Relaxed structures: Hg0.6875Cd0.3125S0.75Se0.25/Hg0.625Zn0.25Mg0.125Se on CdS0.875Se0.125(001)

Each layer is strained to the substrate's lattice, and an alloy is one quasirandom cell.

Bulk Hg0.6875Cd0.3125S0.75Se0.25, strained in its (001) plane (5 Cd, 11 Hg, 12 S and 4 Se atoms), relaxed in r2SCAN+rVV10:
32
Lattice="8.3354 0 0 0 8.3354 0 0 0 12.0997" pbc="T T T"
Hg 4.117 0.004 0.683
Hg 0.049 0.062 0.746
Hg 4.116 4.164 0.706
Cd 0.075 4.102 0.772
S 2.101 0.009 2.277
Se 6.232 0.01 2.287
S 2.099 4.161 2.276
Se 6.254 4.161 2.271
Hg 2.09 2.086 3.769
Hg 2.082 6.252 3.751
Hg 6.244 2.091 3.927
Hg 6.25 6.25 3.909
S 0.041 2.099 5.318
S 4.123 2.114 5.327
S 0.042 6.232 5.319
S 4.123 6.228 5.324
Hg 4.116 0.005 6.757
Hg 0.001 4.168 6.845
Cd 4.161 4.168 6.816
Hg 0.058 8.33 6.774
S 2.091 0.027 8.321
Se 6.248 0.016 8.331
S 2.105 4.133 8.303
S 6.225 4.15 8.306
Hg 2.128 6.245 9.732
Cd 2.081 2.085 9.807
Cd 6.192 6.185 9.817
Cd 6.256 2.149 9.885
S 0.028 2.11 11.305
S 4.142 2.092 11.295
Se 0.01 6.228 11.326
S 4.147 6.244 11.313

Bulk Hg0.625Zn0.25Mg0.125Se, strained in its (001) plane (10 Hg, 2 Mg, 16 Se and 4 Zn atoms), relaxed in r2SCAN+rVV10:
32
Lattice="8.3354 0 0 0 8.3354 0 0 0 12.3068" pbc="T T T"
Mg 4.223 4.186 0.831
Zn 8.259 4.196 0.84
Hg 4.244 8.261 0.813
Hg 8.273 8.295 0.801
Se 2.014 4.275 2.14
Se 2.087 8.261 2.342
Se 6.308 4.174 2.37
Se 6.259 0.003 2.536
Zn 6.277 2.124 3.792
Hg 2.085 2.158 3.761
Mg 2.081 6.199 3.815
Zn 6.278 6.22 3.796
Se 4.303 2.104 5.249
Se 4.249 6.241 5.172
Se 8.274 6.255 5.196
Se 8.221 2.099 5.268
Hg 4.228 4.204 6.869
Hg 8.267 4.206 6.869
Hg 4.227 8.314 6.857
Hg 8.293 8.321 6.873
Se 2.09 0.009 8.449
Se 2.08 4.173 8.403
Se 6.252 4.29 8.574
Se 6.263 8.195 8.595
Hg 6.244 2.077 10.024
Hg 2.041 2.116 10.07
Hg 2.055 6.241 10.081
Zn 6.27 6.227 10.059
Se 4.304 6.166 11.508
Se 8.195 6.122 11.584
Se 4.162 2.121 11.656
Se 8.3 2.207 11.714

A superlattice of the two layers (6 Cd, 31 Hg, 4 Mg, 18 S, 30 Se and 7 Zn atoms), relaxed in r2SCAN:
96
Lattice="8.3354 0 0 0 8.3354 0 0 0 36.5902" pbc="T T T"
Hg 4.142 8.326 0.609
Hg 0.021 0.011 0.661
Cd 0.017 4.183 0.711
Hg 4.148 4.183 0.684
S 2.077 4.173 2.193
S 2.096 8.333 2.186
Se 6.253 4.181 2.284
Se 6.234 8.326 2.259
Hg 2.076 2.085 3.695
Hg 2.081 6.253 3.707
Hg 6.253 2.076 3.895
Hg 6.247 6.264 3.928
S 0.052 2.099 5.293
S 4.108 2.114 5.279
S 0.057 6.231 5.31
S 4.103 6.227 5.313
Hg 4.112 0.018 6.737
Hg 0.061 0.001 6.764
Hg 0.002 4.161 6.847
Cd 4.155 4.156 6.8
S 2.094 0.028 8.314
Se 6.243 0.013 8.32
S 2.109 4.13 8.312
S 6.217 4.147 8.31
Hg 2.127 6.253 9.74
Cd 2.085 2.075 9.818
Cd 6.185 6.189 9.83
Cd 6.249 2.139 9.895
S 0.029 2.09 11.313
S 4.137 2.068 11.323
Se 0.011 6.237 11.342
S 4.14 6.259 11.342
Hg 4.096 4.161 12.813
Hg 4.112 0 12.862
Hg 0.05 0.061 12.892
Cd 0.096 4.093 12.867
Se 6.259 4.134 14.341
S 2.093 4.142 14.41
S 2.084 0.015 14.472
Se 6.244 0.026 14.457
Hg 2.049 6.227 15.914
Hg 2.075 2.102 15.978
Hg 6.279 6.203 15.988
Hg 6.258 2.133 16.079
S 4.157 6.161 17.42
S 4.148 2.126 17.499
S 0.016 2.226 17.54
S 0.005 6.11 17.502
Mg 4.198 4.167 18.837
Hg 8.306 8.322 18.829
Zn 8.313 4.179 18.873
Hg 4.216 8.271 18.854
Se 2.037 4.257 20.215
Se 6.312 4.173 20.361
Se 2.086 8.289 20.408
Se 6.265 0.007 20.534
Zn 6.28 2.135 21.802
Mg 2.076 6.209 21.844
Zn 6.278 6.213 21.806
Hg 2.095 2.173 21.851
Se 4.251 6.241 23.195
Se 8.269 6.252 23.226
Se 4.329 2.101 23.298
Se 8.207 2.097 23.311
Hg 4.236 4.211 24.908
Hg 8.272 4.208 24.913
Hg 4.235 8.302 24.897
Hg 8.297 8.313 24.914
Se 2.096 0.009 26.495
Se 2.088 4.17 26.452
Se 6.255 4.287 26.624
Se 6.267 8.195 26.644
Hg 2.053 2.114 28.131
Hg 6.243 2.073 28.081
Hg 2.061 6.24 28.134
Zn 6.269 6.226 28.107
Se 8.193 6.126 29.635
Se 4.31 6.169 29.57
Se 4.17 2.12 29.73
Se 8.302 2.204 29.772
Mg 4.232 4.193 31.201
Zn 8.254 4.199 31.201
Hg 4.265 8.256 31.201
Hg 8.261 8.293 31.175
Se 2.014 4.308 32.489
Se 2.086 8.266 32.704
Se 6.31 4.182 32.755
Se 6.268 8.334 32.945
Hg 2.076 2.184 34.083
Zn 6.283 2.135 34.194
Mg 2.05 6.217 34.182
Zn 6.279 6.215 34.221
Se 4.267 2.12 35.604
Se 4.211 6.221 35.559
Se 8.288 6.226 35.627
Se 8.253 2.128 35.651
